Relaxed point defects in AlIn6As7 (Cm)

Each is one defect in a periodic cell, named by the atoms that it adds and removes. Nearby atoms may have rearranged, and its site needn't be the most stable one. Unless it was free, the lattice is the bulk crystal's, which may come from another functional.

One interstitial As atom (Al4As29In24, charge -2, atomic moments summing to 0.5 μB), loosely relaxed in r2SCAN+rVV10:
57
Lattice="-5.3709 2.1273 -9.6638 3.9065 -4.2546 -9.6647 -9.2774 -10.6366 0.0009" pbc="T T T"
As -2.324 -2.096 -17.027
In -3.794 -4.209 -16.527
As -8.247 -10.628 -15.468
In -9.743 -12.762 -15.161
In -9.767 -8.512 -15.216
As -4.775 -8.483 -14.207
As -4.814 -4.256 -14.123
In -6.307 -6.384 -13.851
In -6.21 -10.635 -13.784
As -1.351 -6.344 -13.039
As -10.669 -8.505 -12.733
As -1.519 -2.223 -12.745
In -12.159 -10.651 -12.374
In -3.006 -8.425 -12.227
In -3.032 -4.377 -12.199
As -7.232 -10.737 -11.347
As -7.124 -6.362 -11.334
As 2.077 -4.277 -11.316
As -7.261 -2.041 -11.313
In -8.607 -8.504 -11.059
In 0.42 -6.358 -11.09
In 0.503 -2.186 -11.078
In -8.662 -4.249 -10.991
As -2.942 -6.472 -10.362
As -4.009 -12.892 -9.966
As -4.015 0.12 -9.986
As -4.421 -8.911 -9.868
As -4.322 -3.89 -9.858
Al -5.235 -6.405 -9.709
Al -5.459 -1.819 -9.653
Al -5.36 2.12 -9.662
Al -5.487 -11.001 -9.617
As -9.719 -8.478 -8.684
As -0.556 -2.198 -8.673
As -0.39 -6.392 -8.55
As -9.816 -4.18 -8.626
In -11.191 -10.622 -8.36
In -2.175 -8.452 -8.411
In -2.11 -4.348 -8.424
In -11.231 -6.368 -8.273
As -6.24 -6.353 -7.431
As -6.355 -10.762 -7.336
As -6.237 -2.038 -7.349
In -7.683 -8.512 -7.016
In -7.711 -4.2 -7.012
In 1.415 -2.213 -6.93
As -2.97 -8.465 -5.866
As -2.834 -4.311 -5.901
As -2.792 0.089 -5.906
In -4.18 -2.107 -5.693
In -4.447 -6.328 -5.478
As -8.638 -8.506 -4.545
As 0.531 -2.154 -4.474
In -10.147 -10.616 -4.106
In -0.939 -4.29 -4.083
As -5.355 -6.288 -2.997
In -6.767 -8.481 -2.688

One interstitial In atom (Al4As28In25, charge +3), relaxed in r2SCAN+rVV10:
57
Lattice="-5.3709 2.1273 -9.6638 3.9065 -4.2546 -9.6647 -9.2774 -10.6366 0.0009" pbc="T T T"
As -2.387 -2.199 -17.09
In -3.895 -4.303 -16.668
As -8.291 -10.611 -15.523
In -9.894 -12.604 -15.171
In -9.791 -8.496 -15.232
As -4.825 -8.494 -14.221
As -4.782 -4.318 -14.219
In -6.298 -10.6 -13.813
In -6.31 -6.405 -13.796
As -10.743 -8.448 -12.785
As -1.474 -6.396 -12.685
As -1.489 -2.141 -12.703
In -2.98 -8.519 -12.366
In -12.098 -10.588 -12.254
In -2.956 -4.293 -12.345
As -7.195 -10.581 -11.34
As -7.207 -6.382 -11.341
As 2.053 -4.268 -11.284
As -7.21 -2.143 -11.291
In -8.632 -12.721 -11.172
In -8.74 -8.483 -11.084
In 0.562 -6.413 -11.052
In -8.717 -4.282 -11.038
As -4.098 -12.747 -9.996
As -4.096 -8.514 -9.99
As -4.138 -4.282 -10.003
As -4.155 0.006 -10.008
Al -5.36 -10.632 -9.701
Al -5.386 -6.426 -9.697
Al -5.363 -2.159 -9.679
As -9.81 -8.456 -8.692
As -0.526 -6.444 -8.679
As -9.832 -4.259 -8.679
As -0.592 -2.134 -8.711
In -11.36 -10.497 -8.409
In -2.077 -4.41 -8.409
In -2.051 -8.547 -8.335
In -11.326 -6.365 -8.335
As -6.283 -10.596 -7.434
As -6.324 -6.375 -7.433
As -6.338 -2.161 -7.441
In -7.644 -12.768 -7.07
In -7.797 -8.511 -7.023
In -7.828 -4.284 -7.002
In -1.483 -2.117 -6.2
As -2.913 -8.503 -5.861
As -2.953 -4.297 -5.819
As -2.978 0.039 -5.819
In -4.552 -6.539 -5.524
In -4.613 -2.155 -5.495
As -8.695 -8.428 -4.567
As 0.597 -2.125 -4.537
In -10.134 -10.494 -4.026
In -0.864 -4.394 -4.024
As -5.358 -6.344 -3.06
In -6.851 -8.465 -2.693
Al -9.258 -10.602 -0.025

One interstitial In atom (Al4As28In25, charge +1), relaxed in r2SCAN+rVV10:
57
Lattice="-5.3709 2.1273 -9.6638 3.9065 -4.2546 -9.6647 -9.2774 -10.6366 0.0009" pbc="T T T"
As -2.405 -2.137 -17.064
In -3.713 -4.515 -16.719
As -8.31 -10.639 -15.483
In -0.531 -2.121 -15.194
In -9.722 -8.487 -15.14
As -4.812 -8.509 -14.205
As -4.81 -4.226 -14.217
In -6.293 -10.639 -13.798
In -6.262 -6.375 -13.796
As -1.423 -6.404 -12.751
As -10.745 -8.505 -12.727
As -1.443 -2.107 -12.729
In -2.872 -4.273 -12.465
In -2.923 -8.515 -12.381
In -2.942 0.003 -12.348
As -7.188 -10.63 -11.319
As -7.233 -6.414 -11.348
As 2.098 -4.241 -11.331
As -7.341 -2.111 -11.054
In -8.698 -12.76 -11.045
In -8.738 -8.536 -11.032
In 0.514 -6.293 -10.997
In -8.764 -4.328 -10.997
As -4.215 -4.281 -10.21
As -4.081 -12.763 -9.973
As -4.062 -8.496 -10.016
As -4.081 0.001 -9.962
Al -5.32 -10.623 -9.723
Al -14.635 -8.51 -9.669
Al -5.404 -6.428 -9.719
Al -5.339 -2.126 -9.68
As -0.542 -2.123 -8.656
As -9.807 -8.497 -8.641
As -0.59 -6.352 -8.623
As -9.839 -4.271 -8.621
In -2.308 -4.226 -8.469
In -2.041 -8.522 -8.307
In -11.324 -6.397 -8.276
In -2.014 0.012 -8.302
As -6.139 -10.462 -7.419
As -6.252 -6.382 -7.416
As -6.139 -2.329 -7.394
In -7.614 -12.522 -7.033
In -7.779 -8.466 -6.98
In -7.796 -4.331 -6.984
In -0.027 -4.258 -6.59
As -2.894 -8.485 -5.826
As -2.874 -4.275 -5.787
As -2.924 0.031 -5.839
In -4.409 -6.395 -5.52
In -4.318 -2.134 -5.49
As -8.71 -8.494 -4.534
As 0.547 -2.122 -4.54
In -10.192 -10.617 -4.143
In -1.008 -4.244 -3.778
As -5.355 -6.38 -3.07
In -6.84 -8.508 -2.688

In in place of one As atom (Al4As27In25, charge -2), loosely relaxed in r2SCAN+rVV10:
56
Lattice="-5.3709 2.1273 -9.6638 3.9065 -4.2546 -9.6647 -9.2774 -10.6366 0.0009" pbc="T T T"
As -2.419 -2.096 -17.114
In -3.867 -4.232 -16.635
As -8.276 -10.634 -15.559
In -0.545 -2.136 -15.254
In -9.817 -8.558 -15.178
As -4.818 -8.509 -14.191
As -4.854 -4.295 -14.199
In -6.308 -10.635 -13.813
In -6.326 -6.398 -13.823
As -10.763 -8.471 -12.721
As -1.473 -6.382 -12.727
In -1.425 -2.085 -12.731
In -2.915 -8.503 -12.355
In -2.967 -4.23 -12.317
In -2.985 0.015 -12.272
As -7.105 -10.61 -11.298
As -7.192 -6.399 -11.323
As 2.156 -4.285 -11.335
As -7.167 -2.112 -11.336
In -8.608 -12.777 -11.073
In -8.71 -8.542 -11.065
In 0.573 -6.368 -11.063
In -8.671 -4.244 -11.063
As -4.066 -12.755 -9.971
As -4.047 -8.489 -9.953
As -4.139 -4.293 -9.922
As -4.116 0.018 -9.887
Al -14.632 -8.518 -9.668
Al -5.312 -10.618 -9.647
Al -5.385 -6.403 -9.634
Al -5.364 -2.134 -9.644
As -9.812 -8.53 -8.678
As -0.521 -6.368 -8.662
As -9.779 -4.236 -8.684
As -0.459 -2.172 -8.676
In -1.968 -0.086 -8.354
In -1.99 -8.497 -8.285
In -11.258 -6.373 -8.327
In -2.026 -4.242 -8.313
As -6.306 -10.659 -7.394
As -6.327 -6.413 -7.368
As -6.307 -2.125 -7.374
In -7.807 -8.549 -6.971
In -7.778 -4.259 -6.975
In 1.465 -2.15 -6.924
As -2.936 0.008 -5.94
As -2.971 -8.536 -5.843
As -2.926 -4.243 -5.834
In -4.414 -6.377 -5.534
In -4.412 -2.108 -5.513
As -8.75 -8.515 -4.526
As 0.522 -2.058 -4.496
In -0.878 -4.242 -4.158
In -1.008 0.004 -4.183
As -5.347 -6.365 -3.07
In -6.838 -8.483 -2.701

In in place of one As atom (Al4As27In25, charge -1, atomic moments summing to 0.6 μB), loosely relaxed in r2SCAN+rVV10:
56
Lattice="-5.3709 2.1273 -9.6638 3.9065 -4.2546 -9.6647 -9.2774 -10.6366 0.0009" pbc="T T T"
As -2.418 -2.135 -17.166
In -3.873 -4.264 -16.634
As -8.253 -10.598 -15.554
In -9.858 -12.656 -15.31
In -9.79 -8.52 -15.208
As -4.813 -8.517 -14.198
As -4.858 -4.311 -14.203
In -6.289 -10.645 -13.8
In -6.327 -6.418 -13.816
As -10.698 -8.442 -12.737
As -1.479 -6.415 -12.717
In -1.423 -2.159 -12.73
In -12.233 -10.526 -12.385
In -2.931 -8.531 -12.348
In -2.991 -4.296 -12.317
As -7.098 -10.609 -11.29
As -7.19 -6.395 -11.318
As 2.101 -4.254 -11.322
As -7.176 -2.112 -11.334
In 0.563 -6.375 -11.051
In -8.677 -4.249 -11.055
In -8.652 -12.71 -10.994
In -8.686 -8.54 -11.031
As -4.055 -12.769 -9.972
As -4.059 -0.025 -9.976
As -4.048 -8.502 -9.949
As -4.134 -4.308 -9.922
Al -14.613 -8.534 -9.726
Al -5.356 -2.154 -9.67
Al -5.302 -10.628 -9.644
Al -5.383 -6.419 -9.634
As -9.815 -8.535 -8.658
As -0.523 -6.365 -8.655
As -9.779 -4.231 -8.678
As -0.512 -2.135 -8.611
In -1.99 -8.495 -8.289
In -11.246 -6.371 -8.336
In -2.033 -4.25 -8.303
In -2.024 -0.037 -8.279
As -6.296 -10.663 -7.395
As -6.323 -6.418 -7.37
As -6.289 -2.13 -7.392
In -7.798 -8.553 -6.971
In -7.769 -4.264 -6.983
In 1.49 -2.156 -6.961
As -2.956 -8.506 -5.848
As -2.932 -4.234 -5.827
As -2.992 0.054 -5.836
In -4.421 -6.368 -5.534
In -4.431 -2.116 -5.502
As -8.738 -8.527 -4.526
As 0.519 -2.092 -4.531
In -0.894 -4.274 -4.148
In -0.995 0.013 -4.145
As -5.343 -6.376 -3.069
In -6.839 -8.483 -2.7

One interstitial Al atom (Al11As70In60, charge +3), relaxed in r2SCAN+rVV10:
141
Lattice="-5.3709 10.6366 -9.6638 -5.3709 -10.6366 -9.6638 -18.5547 0 0.0017" pbc="T T T"
Al -10.73 0.002 -19.299
As -24.451 -0.012 -18.327
In -16.664 0.001 -17.945
As -20.931 2.119 -17.057
As -20.927 -2.125 -17.034
As -11.661 0.002 -17.035
In -22.428 -0.007 -16.655
In -13.153 -2.13 -16.628
In -13.153 2.122 -16.62
As -26.848 -2.127 -15.499
As -17.563 0.001 -15.477
As -26.825 2.133 -15.494
In -9.793 -4.255 -15.187
In -19.054 -2.125 -15.175
In -9.793 -0.001 -15.187
In -19.061 2.127 -15.2
In -9.833 4.188 -15.186
As -23.363 -4.242 -14.201
As -14.082 -2.128 -14.174
As -23.362 -0.011 -14.201
As -14.083 2.129 -14.172
As -23.32 4.193 -14.188
In -15.56 -4.252 -13.791
In -24.852 -2.127 -13.803
In -15.562 -0.007 -13.789
In -24.845 2.095 -13.775
In -15.564 4.25 -13.792
As -20.011 6.384 -12.751
As -19.984 -6.373 -12.739
As -10.711 -4.257 -12.734
As -19.997 -2.124 -12.696
As -10.711 0.003 -12.733
As -19.985 2.125 -12.738
As -10.705 4.281 -12.73
In -12.196 -6.384 -12.363
In -21.487 -4.261 -12.379
In -12.2 -2.127 -12.352
In -21.487 0.012 -12.378
In -12.196 2.13 -12.362
In -21.465 4.243 -12.324
In -12.242 6.372 -12.337
As -16.463 -8.529 -11.321
As -7.192 -6.379 -11.309
As -16.456 -4.271 -11.294
As -7.188 -2.128 -11.324
As -16.455 0.015 -11.292
As -7.192 2.122 -11.31
As -16.464 4.272 -11.318
As -7.208 6.373 -11.257
As -16.458 8.508 -11.305
In -17.971 -6.405 -11.063
In -17.932 -2.128 -11.1
In -17.973 2.147 -11.062
In -8.724 -8.484 -11.01
In -8.714 -4.251 -11.036
In -8.714 -0.007 -11.035
In -8.724 4.227 -11.011
In -17.991 6.396 -11.042
In -8.718 8.507 -11.014
As -22.63 -8.515 -9.958
As -13.34 -6.405 -9.978
As -22.67 -4.268 -10.006
As -13.337 -2.132 -9.966
As -22.669 0.004 -10.003
As -13.339 2.139 -9.978
As -22.629 4.251 -9.958
As -22.653 8.504 -9.958
As -13.346 6.377 -9.947
Al -14.639 -8.524 -9.673
Al -5.377 -6.408 -9.668
Al -14.601 -4.27 -9.688
Al -23.929 -2.135 -9.679
Al -14.6 0.001 -9.686
Al -5.377 2.139 -9.669
Al -14.639 4.253 -9.672
Al -14.634 8.502 -9.651
Al -5.359 6.365 -9.637
As -19.052 -6.437 -8.666
As -9.817 -4.261 -8.662
As -9.817 0.005 -8.661
As -19.051 2.183 -8.664
As -19.081 6.396 -8.663
As -9.8 -8.505 -8.633
As -19.13 -2.127 -8.568
As -9.801 4.25 -8.634
As -9.804 8.509 -8.637
In -20.609 -4.391 -8.421
In -20.609 0.137 -8.419
In -20.58 -8.542 -8.3
In -11.305 -6.388 -8.297
In -11.292 -2.128 -8.293
In -11.304 2.131 -8.297
In -20.579 4.288 -8.298
In -11.292 6.378 -8.281
In -20.575 8.51 -8.295
As -6.29 -6.366 -7.389
As -15.517 -4.307 -7.402
As -6.34 -2.129 -7.424
As -15.517 0.055 -7.402
As -6.29 2.109 -7.389
As -15.56 4.267 -7.392
As -6.29 6.378 -7.373
In -17.044 -6.402 -6.986
In -7.822 -4.268 -6.977
In -16.866 -2.127 -7.042
In -7.821 0.008 -6.977
In -17.042 2.148 -6.985
In -7.781 4.255 -6.96
In -17.057 6.391 -6.991
Al -20.002 -2.122 -6.199
As -12.188 -6.388 -5.828
As -21.417 -4.178 -5.834
As -12.184 -2.124 -5.825
As -21.419 -0.076 -5.829
As -12.187 2.138 -5.829
As -21.454 4.25 -5.829
As -12.192 6.386 -5.813
In -13.657 -4.256 -5.525
In -4.611 -2.13 -5.488
In -13.658 0.006 -5.524
In -4.462 2.193 -5.524
In -13.689 4.258 -5.537
As -18.053 -2.127 -4.601
As -8.721 -4.256 -4.521
As -8.719 -0.003 -4.521
As -17.949 2.189 -4.524
As -8.711 4.252 -4.511
In -10.195 -2.13 -4.117
In -10.191 2.127 -4.131
In -19.474 4.287 -4.11
In -19.425 -4.398 -3.995
In -19.426 0.142 -3.989
As -14.639 0.008 -3.085
As -5.333 2.103 -3.066
As -5.373 -2.128 -3.013
In -6.869 0.01 -2.672
In -16.094 2.147 -2.659
In -16.067 -2.122 -2.615
As -1.838 0.007 -1.589
In -12.62 -0.017 -1.378
As -7.975 -0.007 -0.283

As in place of one In atom (Al10As71In59, charge +2), relaxed in r2SCAN+rVV10:
140
Lattice="-5.3709 10.6366 -9.6638 -5.3709 -10.6366 -9.6638 -18.5547 0 0.0017" pbc="T T T"
As -24.425 -0.001 -18.265
In -16.659 0 -17.989
As -20.929 -2.152 -17.075
As -11.659 0.001 -17.064
As -20.936 2.15 -17.077
In -13.156 -2.127 -16.653
In -22.35 -0.006 -16.655
In -13.156 2.127 -16.656
As -17.593 -4.234 -15.46
As -26.802 -2.094 -15.478
As -17.534 0.006 -15.501
As -26.805 2.097 -15.483
As -17.595 4.242 -15.459
In -9.765 -4.23 -15.182
In -19.065 -2.079 -15.238
In -9.798 0 -15.198
In -19.071 2.087 -15.241
In -9.765 4.233 -15.186
As -23.363 -4.277 -14.212
As -14.076 -2.13 -14.193
As -14.075 2.132 -14.196
As -23.364 4.271 -14.211
As -23.269 -0.005 -14.1
In -15.55 -4.257 -13.805
In -15.536 0.001 -13.796
In -24.831 2.166 -13.755
In -15.552 4.255 -13.81
In -24.831 -2.178 -13.746
As -19.99 -6.341 -12.744
As -10.717 -4.247 -12.736
As -20.075 -2.022 -12.723
As -10.721 0.004 -12.743
As -20.079 2.032 -12.729
As -10.715 4.254 -12.739
As -19.992 6.352 -12.739
In -12.207 -6.377 -12.36
As -21.481 -0.001 -12.378
In -12.207 2.131 -12.35
In -12.206 6.382 -12.364
In -21.543 -4.258 -12.345
In -12.208 -2.124 -12.348
In -21.546 4.268 -12.344
As -16.461 -8.504 -11.327
As -7.185 -6.389 -11.314
As -16.494 -4.232 -11.34
As -7.215 -2.137 -11.306
As -16.445 0.003 -11.319
As -7.212 2.135 -11.312
As -16.49 4.236 -11.342
As -7.185 6.388 -11.311
As -16.459 8.506 -11.327
In -8.716 -8.513 -11.045
In -17.981 -6.38 -11.047
In -8.731 -4.286 -11.026
In -17.985 -2.084 -10.989
In -8.733 0 -11.039
In -17.988 2.088 -11.004
In -8.729 4.281 -11.03
In -17.981 6.382 -11.047
In -8.717 8.511 -11.044
As -22.562 -0.005 -10.083
As -22.615 -8.523 -9.959
As -13.36 -6.369 -9.976
As -22.623 -4.287 -9.953
As -13.352 -2.13 -9.967
As -13.349 2.121 -9.969
As -22.624 4.275 -9.952
As -13.357 6.362 -9.979
As -22.615 8.511 -9.955
Al -14.629 -8.509 -9.696
Al -23.921 -6.416 -9.662
Al -14.657 -4.244 -9.683
Al -23.918 -2.186 -9.721
Al -14.626 -0.006 -9.652
Al -23.919 2.169 -9.721
Al -14.653 4.231 -9.686
Al -5.368 6.401 -9.661
Al -14.625 8.497 -9.696
As -9.812 -8.499 -8.66
As -19.082 -6.386 -8.669
As -9.817 0 -8.658
As -19.079 6.39 -8.667
As -9.811 8.502 -8.658
As -9.811 -4.263 -8.636
As -19.081 -2.143 -8.628
As -19.079 2.15 -8.638
As -9.809 4.266 -8.639
In -20.564 -8.515 -8.293
In -11.323 -6.39 -8.283
In -20.575 -4.272 -8.278
In -11.304 -2.132 -8.294
In -20.519 0.005 -8.296
In -11.301 2.134 -8.295
In -20.573 4.276 -8.281
In -11.32 6.388 -8.285
In -20.564 8.512 -8.289
As -6.267 -6.392 -7.381
As -15.565 -4.246 -7.398
As -6.253 -2.096 -7.432
As -15.558 0.001 -7.377
As -6.257 2.098 -7.43
As -15.562 4.247 -7.402
As -6.268 6.394 -7.378
In -17.062 -6.362 -7.004
In -7.754 -4.254 -7.006
In -17.044 -2.123 -6.957
In -7.789 -0.001 -7.001
In -17.044 2.122 -6.965
In -7.753 4.251 -7.003
In -17.058 6.359 -7.003
As -21.484 0.003 -5.856
As -21.474 -4.259 -5.823
As -12.199 -2.124 -5.826
As -12.196 2.132 -5.828
As -21.474 4.265 -5.824
In -13.701 -4.246 -5.54
In -4.417 -2.132 -5.538
In -13.69 0.004 -5.51
In -4.419 2.138 -5.54
In -13.697 4.254 -5.543
As -8.7 -4.247 -4.548
As -17.986 -2.125 -4.514
As -8.708 0.001 -4.542
As -17.985 2.122 -4.52
As -8.701 4.249 -4.544
In -19.48 -4.238 -4.122
In -10.187 -2.128 -4.144
In -19.476 -0.002 -4.141
In -10.187 2.127 -4.144
In -19.479 4.231 -4.124
As -5.346 -2.125 -3.082
As -5.346 2.133 -3.082
As -14.612 0.005 -3.042
In -16.112 -2.132 -2.676
In -6.834 0.004 -2.704
In -16.112 2.142 -2.681
As -1.82 -0.001 -1.662
In -12.597 0 -1.347
As -7.977 -0.003 -0.315
Al -18.546 -0.008 -0.013

As in place of one Al atom (Al9As71In60, charge +2), relaxed in r2SCAN+rVV10:
140
Lattice="-5.3709 10.6366 -9.6638 -5.3709 -10.6366 -9.6638 -18.5547 0 0.0017" pbc="T T T"
As -24.459 0.001 -18.325
In -16.658 0.003 -17.947
As -11.656 0.004 -17.065
As -20.932 2.123 -17.05
As -20.931 -2.122 -17.048
In -13.141 -2.129 -16.676
In -22.436 -0.001 -16.653
In -13.143 2.133 -16.675
As -26.843 -2.131 -15.495
As -17.561 0.004 -15.468
As -26.843 2.139 -15.497
In -9.798 -4.248 -15.194
In -19.064 -2.124 -15.195
In -9.77 0.004 -15.229
In -19.064 2.131 -15.197
In -9.801 4.252 -15.195
As -23.35 -4.249 -14.18
As -14.08 -2.148 -14.212
As -23.362 0 -14.197
As -14.083 2.149 -14.211
As -23.349 4.249 -14.182
In -15.562 -4.275 -13.81
In -24.841 -2.128 -13.8
In -15.504 -0.003 -13.843
In -24.841 2.126 -13.802
In -15.564 4.275 -13.81
As -10.675 0.009 -12.751
As -19.995 -6.374 -12.728
As -10.724 -4.248 -12.72
As -19.981 -2.106 -12.731
As -19.982 2.113 -12.734
As -10.724 4.263 -12.721
As -19.996 6.382 -12.727
In -12.208 -6.382 -12.355
In -12.181 -2.091 -12.424
In -12.185 2.107 -12.423
In -12.209 6.397 -12.354
In -21.478 -4.242 -12.341
In -21.5 0.003 -12.349
In -21.477 4.249 -12.342
As -16.459 -8.514 -11.312
As -7.181 -6.385 -11.323
As -16.462 -4.274 -11.331
As -7.177 -2.132 -11.321
As -16.484 -0.006 -11.321
As -7.175 2.134 -11.322
As -16.461 4.27 -11.33
As -7.179 6.389 -11.325
As -16.46 8.512 -11.31
In -8.695 4.255 -11.051
In -8.707 -8.509 -11.046
In -17.994 -6.404 -11.031
In -8.696 -4.255 -11.046
In -18.013 -2.2 -11.001
In -8.676 0.001 -11.044
In -18.01 2.19 -11.008
In -17.993 6.399 -11.03
In -8.707 8.511 -11.048
As -22.628 -8.513 -9.97
As -13.346 -6.369 -9.967
As -22.631 -4.259 -9.966
As -13.311 -2.119 -9.969
As -22.634 -0.003 -9.968
As -13.306 2.122 -9.97
As -22.629 4.251 -9.967
As -13.346 6.368 -9.966
As -22.627 8.506 -9.968
Al -14.64 -8.513 -9.662
Al -23.916 -6.389 -9.672
Al -14.693 -4.287 -9.651
Al -23.915 -2.135 -9.667
As -14.657 -0.004 -9.659
Al -23.914 2.124 -9.667
Al -14.691 4.28 -9.652
Al -23.914 6.376 -9.673
Al -14.64 8.506 -9.66
As -9.806 -8.504 -8.661
As -19.084 -6.384 -8.653
As -9.821 -4.248 -8.673
As -9.762 0.004 -8.656
As -19.118 2.134 -8.651
As -9.816 4.26 -8.677
As -19.083 6.386 -8.652
As -9.804 8.513 -8.662
As -19.122 -2.134 -8.645
In -20.58 -8.511 -8.301
In -11.296 -6.383 -8.295
In -20.601 -4.283 -8.282
In -20.606 0.002 -8.287
In -20.597 4.28 -8.286
In -11.296 6.39 -8.296
In -20.579 8.511 -8.298
In -11.243 -2.095 -8.23
In -11.24 2.103 -8.238
As -6.293 -6.368 -7.397
As -15.565 -4.274 -7.373
As -6.283 -2.129 -7.392
As -15.595 -0.003 -7.373
As -6.282 2.136 -7.393
As -15.564 4.275 -7.374
As -6.29 6.376 -7.397
In -17.072 -6.408 -6.975
In -7.789 -4.244 -6.992
In -17.105 -2.201 -7
In -7.748 0.002 -6.961
In -17.102 2.196 -7.002
In -7.786 4.249 -6.993
In -17.072 6.406 -6.973
As -12.196 -6.381 -5.833
As -21.477 -4.257 -5.812
As -12.192 -2.14 -5.805
As -21.485 0.004 -5.824
As -12.19 2.151 -5.811
As -21.474 4.266 -5.816
As -12.193 6.391 -5.833
In -13.697 -4.266 -5.512
In -4.421 -2.13 -5.529
In -13.632 0.006 -5.509
In -4.419 2.139 -5.529
In -13.695 4.274 -5.514
As -8.707 -4.248 -4.531
As -17.98 -2.113 -4.532
As -8.704 0.001 -4.518
As -17.981 2.114 -4.533
As -8.706 4.249 -4.533
In -19.46 -4.261 -4.137
In -10.175 -2.124 -4.111
In -19.483 0 -4.137
In -10.175 2.123 -4.115
In -19.46 4.257 -4.135
As -5.346 -2.119 -3.07
As -14.632 0.005 -3.082
As -5.346 2.133 -3.07
In -16.114 -2.129 -2.684
In -6.832 0.007 -2.673
In -16.116 2.137 -2.686
As -1.814 0.002 -1.658
In -12.617 -0.002 -1.377
As -7.971 -0.001 -0.286
Al -18.543 -0.005 -0.014
